Relaxed structures from a DFT study of SiCl3 adsorbed on Si-terminated IrSi(011) (axes b < a < c)

They can include metastable forms and reference structures, such as a clean host or a free molecule. Learned potentials proposed many of the starting structures, and made any amorphous part.

A slab (Cl3Ir48Si49), relaxed in rev-vdW-DF2 with the first 48 atoms held:
100
Lattice="13.176 0 0 -5.5698 11.9409 0 0 0 22.5" pbc="T T F"
Si 6.923 2.416 6
Si -0.296 2.818 6
Si 2.237 5.401 6
Si 8.194 5.803 6
Si -2.449 8.386 6
Si 3.507 8.788 6
Si 6.04 11.371 6
Si -1.179 11.774 6
Ir 0.398 0.6 6.788
Ir 4.62 2.107 6.788
Ir 8.888 3.585 6.788
Ir -0.066 5.092 6.788
Ir 4.201 6.571 6.788
Ir 8.423 8.078 6.788
Ir -0.485 9.556 6.788
Ir 3.737 11.063 6.788
Ir 6.696 0.194 7.05
Ir 10.963 1.672 7.05
Ir 2.009 3.179 7.05
Ir 6.277 4.657 7.05
Ir -2.677 6.164 7.05
Ir 1.59 7.643 7.05
Ir 5.812 9.15 7.05
Ir -3.096 10.628 7.05
Si 2.703 0.961 7.837
Si 8.66 1.364 7.837
Si 11.193 3.947 7.837
Si 3.973 4.349 7.837
Si 6.506 6.932 7.837
Si -0.713 7.334 7.837
Si 1.82 9.917 7.837
Si 7.777 10.319 7.837
Si 12.434 0.724 8.916
Si 5.215 1.126 8.916
Si 7.747 3.709 8.916
Si 0.528 4.111 8.916
Si 3.061 6.694 8.916
Si 9.018 7.096 8.916
Si -1.625 9.68 8.916
Si 4.331 10.082 8.916
Ir 10.131 0.415 9.704
Ir 1.222 1.894 9.704
Ir 5.444 3.401 9.704
Ir 9.712 4.879 9.704
Ir 0.758 6.386 9.704
Ir 5.025 7.864 9.704
Ir -3.929 9.371 9.704
Ir 0.339 10.849 9.704
Ir 7.521 1.5 9.907
Ir -1.378 2.974 9.904
Ir 2.838 4.489 9.912
Ir 7.117 5.961 9.905
Ir 2.43 8.946 9.911
Ir 6.645 10.459 9.915
Ir -2.259 11.934 9.911
Ir -1.85 7.463 9.99
Si 3.513 2.272 10.744
Si 9.507 2.653 10.727
Si -1.167 5.245 10.736
Si 4.822 5.639 10.742
Si 7.32 8.238 10.747
Si 0.159 8.625 10.741
Si -4.551 11.611 10.748
Si 2.63 11.23 10.752
Si 0.119 2.167 11.875
Si 6.142 2.513 11.879
Si 8.647 5.159 11.891
Si 1.477 5.512 11.869
Si 3.931 8.133 11.88
Si -3.223 8.494 11.879
Si -0.758 11.119 11.887
Si 5.266 11.457 11.884
Ir 6.861 0.31 12.603
Ir 10.992 1.852 12.568
Ir 2.161 3.301 12.587
Ir 6.319 4.856 12.578
Ir 1.641 7.843 12.608
Ir 5.978 9.254 12.598
Ir -3.063 10.831 12.599
Ir 4.205 1.372 12.814
Ir 8.39 2.897 12.769
Ir -0.498 4.362 12.803
Ir 3.706 5.88 12.811
Ir 8 7.353 12.829
Ir -0.976 8.863 12.78
Ir 3.326 10.32 12.815
Ir 7.504 11.863 12.81
Ir -2.562 6.327 12.876
Si 9.116 0.662 13.416
Si 1.872 1.087 13.415
Si 4.429 3.651 13.412
Si -0.193 6.628 13.424
Si 5.669 7.043 13.418
Si 8.221 9.643 13.406
Si 0.985 10.033 13.417
Si 10.378 3.983 13.487
Si -2.848 6.443 15.137
Cl 10.112 4.308 15.832
Cl 8.742 7.291 16.174
Cl -1.188 6.971 16.314

A slab (Cl3Ir48Si49), relaxed in rev-vdW-DF2 with the first 48 atoms held:
100
Lattice="13.176 0 0 -5.5698 11.9409 0 0 0 22.5" pbc="T T F"
Si 6.923 2.416 6
Si -0.296 2.818 6
Si 2.237 5.401 6
Si 8.194 5.803 6
Si -2.449 8.386 6
Si 3.507 8.788 6
Si 6.04 11.371 6
Si -1.179 11.774 6
Ir 0.398 0.6 6.788
Ir 4.62 2.107 6.788
Ir 8.888 3.585 6.788
Ir -0.066 5.092 6.788
Ir 4.201 6.571 6.788
Ir 8.423 8.078 6.788
Ir -0.485 9.556 6.788
Ir 3.737 11.063 6.788
Ir 6.696 0.194 7.05
Ir 10.963 1.672 7.05
Ir 2.009 3.179 7.05
Ir 6.277 4.657 7.05
Ir -2.677 6.164 7.05
Ir 1.59 7.643 7.05
Ir 5.812 9.15 7.05
Ir -3.096 10.628 7.05
Si 2.703 0.961 7.837
Si 8.66 1.364 7.837
Si 11.193 3.947 7.837
Si 3.973 4.349 7.837
Si 6.506 6.932 7.837
Si -0.713 7.334 7.837
Si 1.82 9.917 7.837
Si 7.777 10.319 7.837
Si 12.434 0.724 8.916
Si 5.215 1.126 8.916
Si 7.747 3.709 8.916
Si 0.528 4.111 8.916
Si 3.061 6.694 8.916
Si 9.018 7.096 8.916
Si -1.625 9.68 8.916
Si 4.331 10.082 8.916
Ir 10.131 0.415 9.704
Ir 1.222 1.894 9.704
Ir 5.444 3.401 9.704
Ir 9.712 4.879 9.704
Ir 0.758 6.386 9.704
Ir 5.025 7.864 9.704
Ir -3.929 9.371 9.704
Ir 0.339 10.849 9.704
Ir 7.521 1.506 9.908
Ir -1.376 2.977 9.913
Ir 2.841 4.497 9.916
Ir 7.113 5.965 9.914
Ir -1.851 7.469 9.905
Ir 6.642 10.462 9.909
Ir -2.258 11.935 9.911
Ir 2.417 8.94 9.976
Si 3.514 2.274 10.748
Si 9.507 2.652 10.749
Si -1.174 5.258 10.735
Si 4.824 5.635 10.746
Si 7.321 8.245 10.749
Si 0.115 8.632 10.731
Si 2.613 11.252 10.74
Si -4.553 11.609 10.741
Si 0.122 2.154 11.883
Si 6.146 2.518 11.882
Si 8.598 5.138 11.885
Si 1.476 5.52 11.88
Si 3.934 8.126 11.868
Si -3.22 8.483 11.88
Si -0.746 11.121 11.882
Si 5.265 11.477 11.887
Ir 6.858 0.318 12.607
Ir 10.997 1.867 12.603
Ir 2.17 3.291 12.59
Ir 6.299 4.847 12.6
Ir -2.53 6.269 12.584
Ir 5.982 9.264 12.585
Ir -3.052 10.814 12.58
Ir 4.206 1.358 12.815
Ir 8.385 2.893 12.808
Ir -0.479 4.353 12.796
Ir 3.716 5.87 12.833
Ir 8.014 7.335 12.819
Ir 1.694 7.828 12.832
Ir -0.959 8.87 12.796
Ir 3.316 10.319 12.769
Ir 7.51 11.849 12.809
Si 9.113 0.648 13.423
Si 1.877 1.071 13.412
Si 4.425 3.634 13.431
Si 10.357 4.056 13.412
Si -0.308 6.625 13.383
Si 5.692 7.046 13.404
Si 8.237 9.618 13.417
Si 0.971 10.088 13.511
Si 2.112 7.795 15.076
Cl 1.082 9.682 15.864
Cl 3.937 8.075 16.03
Cl 1.145 6.371 16.258

A slab (Cl3Ir48Si49), relaxed in rev-vdW-DF2 with the first 48 atoms held:
100
Lattice="13.176 0 0 -5.5698 11.9409 0 0 0 22.5" pbc="T T F"
Si 6.923 2.416 6
Si -0.296 2.818 6
Si 2.237 5.401 6
Si 8.194 5.803 6
Si -2.449 8.386 6
Si 3.507 8.788 6
Si 6.04 11.371 6
Si -1.179 11.774 6
Ir 0.398 0.6 6.788
Ir 4.62 2.107 6.788
Ir 8.888 3.585 6.788
Ir -0.066 5.092 6.788
Ir 4.201 6.571 6.788
Ir 8.423 8.078 6.788
Ir -0.485 9.556 6.788
Ir 3.737 11.063 6.788
Ir 6.696 0.194 7.05
Ir 10.963 1.672 7.05
Ir 2.009 3.179 7.05
Ir 6.277 4.657 7.05
Ir -2.677 6.164 7.05
Ir 1.59 7.643 7.05
Ir 5.812 9.15 7.05
Ir -3.096 10.628 7.05
Si 2.703 0.961 7.837
Si 8.66 1.364 7.837
Si 11.193 3.947 7.837
Si 3.973 4.349 7.837
Si 6.506 6.932 7.837
Si -0.713 7.334 7.837
Si 1.82 9.917 7.837
Si 7.777 10.319 7.837
Si 12.434 0.724 8.916
Si 5.215 1.126 8.916
Si 7.747 3.709 8.916
Si 0.528 4.111 8.916
Si 3.061 6.694 8.916
Si 9.018 7.096 8.916
Si -1.625 9.68 8.916
Si 4.331 10.082 8.916
Ir 10.131 0.415 9.704
Ir 1.222 1.894 9.704
Ir 5.444 3.401 9.704
Ir 9.712 4.879 9.704
Ir 0.758 6.386 9.704
Ir 5.025 7.864 9.704
Ir -3.929 9.371 9.704
Ir 0.339 10.849 9.704
Ir -1.372 2.975 9.908
Ir 2.841 4.49 9.914
Ir 7.115 5.964 9.909
Ir -1.849 7.474 9.913
Ir 2.423 8.943 9.906
Ir 6.642 10.462 9.911
Ir -2.254 11.938 9.916
Ir 7.522 1.492 9.976
Si 3.509 2.276 10.746
Si 9.534 2.647 10.74
Si -1.174 5.26 10.749
Si 4.819 5.642 10.749
Si 7.317 8.244 10.741
Si 0.133 8.622 10.735
Si 2.646 11.216 10.731
Si -4.553 11.609 10.747
Si 0.125 2.156 11.882
Si 6.143 2.522 11.868
Si 8.617 5.145 11.887
Si 1.463 5.486 11.885
Si 3.921 8.13 11.88
Si -3.228 8.484 11.883
Si -0.75 11.134 11.88
Si 5.265 11.487 11.882
Ir 11.006 1.871 12.607
Ir 2.171 3.28 12.6
Ir 6.308 4.859 12.585
Ir -2.516 6.277 12.603
Ir 1.622 7.82 12.584
Ir 5.962 9.268 12.58
Ir -3.064 10.82 12.59
Ir 6.819 0.366 12.832
Ir 4.19 1.371 12.833
Ir 8.391 2.889 12.769
Ir -0.482 4.344 12.808
Ir 3.701 5.885 12.819
Ir 8.005 7.336 12.809
Ir -0.981 8.868 12.795
Ir 3.315 10.343 12.796
Ir 7.5 11.849 12.815
Si 1.863 1.068 13.431
Si 4.421 3.659 13.404
Si 10.352 4.054 13.422
Si -0.261 6.622 13.412
Si 5.675 7.052 13.417
Si 8.225 9.616 13.412
Si 1.006 9.984 13.383
Si 9.173 0.666 13.51
Si 6.611 0.727 15.077
Cl 8.752 0.594 15.868
Cl 6.084 2.495 16.032
Cl 0.158 11.186 16.254

A slab (Cl3Ir48Si49), relaxed in rev-vdW-DF2 with the first 48 atoms held:
100
Lattice="13.176 0 0 -5.5698 11.9409 0 0 0 22.5" pbc="T T F"
Si 6.923 2.416 6
Si -0.296 2.818 6
Si 2.237 5.401 6
Si 8.194 5.803 6
Si -2.449 8.386 6
Si 3.507 8.788 6
Si 6.04 11.371 6
Si -1.179 11.774 6
Ir 0.398 0.6 6.788
Ir 4.62 2.107 6.788
Ir 8.888 3.585 6.788
Ir -0.066 5.092 6.788
Ir 4.201 6.571 6.788
Ir 8.423 8.078 6.788
Ir -0.485 9.556 6.788
Ir 3.737 11.063 6.788
Ir 6.696 0.194 7.05
Ir 10.963 1.672 7.05
Ir 2.009 3.179 7.05
Ir 6.277 4.657 7.05
Ir -2.677 6.164 7.05
Ir 1.59 7.643 7.05
Ir 5.812 9.15 7.05
Ir -3.096 10.628 7.05
Si 2.703 0.961 7.837
Si 8.66 1.364 7.837
Si 11.193 3.947 7.837
Si 3.973 4.349 7.837
Si 6.506 6.932 7.837
Si -0.713 7.334 7.837
Si 1.82 9.917 7.837
Si 7.777 10.319 7.837
Si 12.434 0.724 8.916
Si 5.215 1.126 8.916
Si 7.747 3.709 8.916
Si 0.528 4.111 8.916
Si 3.061 6.694 8.916
Si 9.018 7.096 8.916
Si -1.625 9.68 8.916
Si 4.331 10.082 8.916
Ir 10.131 0.415 9.704
Ir 1.222 1.894 9.704
Ir 5.444 3.401 9.704
Ir 9.712 4.879 9.704
Ir 0.758 6.386 9.704
Ir 5.025 7.864 9.704
Ir -3.929 9.371 9.704
Ir 0.339 10.849 9.704
Ir 7.523 1.514 9.903
Ir -1.374 2.977 9.906
Ir 2.828 4.481 9.906
Ir 7.106 5.947 9.887
Ir -1.847 7.477 9.913
Ir -2.26 11.923 9.915
Ir 2.45 8.987 9.968
Ir 6.637 10.437 9.974
Si 3.511 2.268 10.745
Si 9.508 2.661 10.729
Si -1.173 5.258 10.738
Si 4.803 5.646 10.72
Si 7.323 8.217 10.72
Si 0.141 8.614 10.747
Si 2.624 11.263 10.689
Si -4.535 11.6 10.748
Si 0.112 2.128 11.881
Si 6.133 2.458 11.877
Si 8.599 5.133 11.863
Si 1.455 5.473 11.885
Si 3.965 8.07 11.9
Si -3.239 8.476 11.879
Si -0.79 11.076 11.883
Si 5.271 11.417 11.86
Ir 6.867 0.235 12.537
Ir 6.285 4.811 12.479
Ir 10.971 1.84 12.559
Ir 2.166 3.257 12.592
Ir -2.533 6.257 12.573
Ir 1.618 7.8 12.592
Ir -3.076 10.795 12.636
Ir 4.206 1.331 12.799
Ir 8.37 2.886 12.783
Ir -0.494 4.318 12.794
Ir 3.71 5.853 12.786
Ir 7.968 7.313 12.771
Ir -0.999 8.831 12.806
Ir 7.49 11.816 12.781
Ir 5.892 9.206 12.905
Ir 3.302 10.266 12.897
Si 9.077 0.668 13.361
Si 1.855 1.049 13.421
Si 4.426 3.619 13.411
Si 10.349 4.041 13.402
Si -0.27 6.596 13.413
Si 8.239 9.571 13.447
Si 0.955 9.987 13.439
Si 5.713 6.882 13.692
Si 4.716 9.926 14.768
Cl 6.037 6.554 15.74
Cl 5.547 11.491 15.874
Cl 3.672 8.877 16.211

A slab (Cl3Ir48Si49), relaxed in rev-vdW-DF2 with the first 48 atoms held:
100
Lattice="13.176 0 0 -5.5698 11.9409 0 0 0 22.5" pbc="T T F"
Si 6.923 2.416 6
Si -0.296 2.818 6
Si 2.237 5.401 6
Si 8.194 5.803 6
Si -2.449 8.386 6
Si 3.507 8.788 6
Si 6.04 11.371 6
Si -1.179 11.774 6
Ir 0.398 0.6 6.788
Ir 4.62 2.107 6.788
Ir 8.888 3.585 6.788
Ir -0.066 5.092 6.788
Ir 4.201 6.571 6.788
Ir 8.423 8.078 6.788
Ir -0.485 9.556 6.788
Ir 3.737 11.063 6.788
Ir 6.696 0.194 7.05
Ir 10.963 1.672 7.05
Ir 2.009 3.179 7.05
Ir 6.277 4.657 7.05
Ir -2.677 6.164 7.05
Ir 1.59 7.643 7.05
Ir 5.812 9.15 7.05
Ir -3.096 10.628 7.05
Si 2.703 0.961 7.837
Si 8.66 1.364 7.837
Si 11.193 3.947 7.837
Si 3.973 4.349 7.837
Si 6.506 6.932 7.837
Si -0.713 7.334 7.837
Si 1.82 9.917 7.837
Si 7.777 10.319 7.837
Si 12.434 0.724 8.916
Si 5.215 1.126 8.916
Si 7.747 3.709 8.916
Si 0.528 4.111 8.916
Si 3.061 6.694 8.916
Si 9.018 7.096 8.916
Si -1.625 9.68 8.916
Si 4.331 10.082 8.916
Ir 10.131 0.415 9.704
Ir 1.222 1.894 9.704
Ir 5.444 3.401 9.704
Ir 9.712 4.879 9.704
Ir 0.758 6.386 9.704
Ir 5.025 7.864 9.704
Ir -3.929 9.371 9.704
Ir 0.339 10.849 9.704
Ir 7.525 1.503 9.912
Ir -1.377 2.981 9.914
Ir 2.834 4.486 9.912
Ir 7.114 5.958 9.909
Ir 2.438 8.95 9.891
Ir 6.64 10.459 9.91
Ir -2.264 11.928 9.905
Ir -1.831 7.501 9.962
Si 3.512 2.267 10.738
Si 9.505 2.655 10.739
Si 4.818 5.634 10.732
Si 7.308 8.239 10.731
Si 0.162 8.632 10.697
Si 2.634 11.224 10.731
Si -4.558 11.611 10.743
Si -1.196 5.26 10.77
Si 0.098 2.131 11.881
Si 6.127 2.476 11.879
Si 8.61 5.11 11.885
Si 1.422 5.451 11.885
Si 3.892 8.09 11.871
Si -3.273 8.431 11.873
Si -0.807 11.053 11.88
Si 5.249 11.443 11.88
Ir 1.562 7.804 12.509
Ir 6.824 0.241 12.564
Ir 10.966 1.844 12.585
Ir 2.156 3.25 12.587
Ir 6.282 4.822 12.571
Ir -2.548 6.218 12.644
Ir 5.946 9.221 12.579
Ir -3.108 10.786 12.581
Ir 4.192 1.323 12.791
Ir 8.355 2.858 12.789
Ir -0.494 4.317 12.813
Ir 3.663 5.846 12.781
Ir 7.979 7.298 12.786
Ir 3.312 10.286 12.79
Ir 7.475 11.828 12.802
Ir -1.08 8.763 12.882
Si 9.079 0.627 13.398
Si 1.856 1.038 13.412
Si 4.409 3.611 13.405
Si 10.331 4.021 13.444
Si 5.638 7.006 13.408
Si 8.184 9.584 13.405
Si 0.99 9.959 13.365
Si -0.255 6.574 13.543
Si -1.533 8.759 15.131
Cl -0.344 6.885 15.861
Cl -3.33 8.371 16.105
Cl -0.619 10.189 16.343
